Relaxed point defects in Cd3BeTe4 (P-43m)

Each is one defect in a periodic cell, named by the atoms that it adds and removes. Nearby atoms may have rearranged, and its site needn't be the most stable one. Unless it was free, the lattice is the bulk crystal's, which may come from another functional.

One interstitial Ag atom (AgBe6Cd18Te24), relaxed in r2SCAN+rVV10 with the lattice free:
49
Lattice="-6.3088 -6.3088 0.0237 -6.3212 6.3212 0 0.0541 -18.9096 -18.9444" pbc="T T T"
Te -7.644 -13.969 -17.62
Te -7.678 -20.325 -17.541
Te -4.805 -17.451 -17.532
Te -11.102 -17.427 -17.517
Cd -6.25 -22.04 -15.819
Cd -9.394 -18.896 -15.819
Cd -3.134 -18.945 -15.845
Cd -6.299 -15.781 -15.845
Ag -7.824 -14.149 -14.126
Te -4.776 -14.029 -14.08
Te -7.704 -11.101 -14.08
Te -7.685 -17.543 -14.034
Te -11.219 -14.01 -14.034
Cd -3.194 -9.519 -12.659
Be -6.268 -12.592 -12.602
Cd -9.448 -9.452 -12.593
Be -6.323 -6.327 -12.582
Te -11.164 -11.168 -11.163
Te -7.727 -14.052 -11.107
Te -4.85 -11.175 -11.146
Te -7.742 -7.746 -11.138
Cd -6.295 -9.445 -9.43
Cd -9.441 -6.299 -9.43
Cd -3.15 -6.272 -9.442
Cd -6.268 -3.154 -9.442
Te -7.719 -11.162 -7.718
Te -11.159 -7.722 -7.718
Te -4.848 -7.727 -7.731
Te -7.723 -4.851 -7.731
Be -6.273 -12.598 -6.295
Cd -9.435 -9.439 -6.288
Cd -3.122 -9.446 -6.309
Be -6.282 -6.286 -6.295
Te -7.718 -7.722 -4.859
Te -11.156 -4.839 -4.866
Te -4.841 -4.844 -4.872
Te -7.719 -1.402 -4.897
Cd -6.281 -9.446 -3.155
Cd -9.443 -6.285 -3.155
Cd -3.11 -6.296 -3.182
Cd -6.292 -3.114 -3.182
Te -7.72 -4.827 -1.466
Te -11.145 -1.402 -1.466
Te -4.85 -1.409 -1.46
Te -7.727 1.468 -1.46
Be -6.252 -6.256 -0.068
Cd -9.449 -3.131 -0.025
Cd -3.124 -3.127 -0.032
Be -6.298 0.02 -0.037
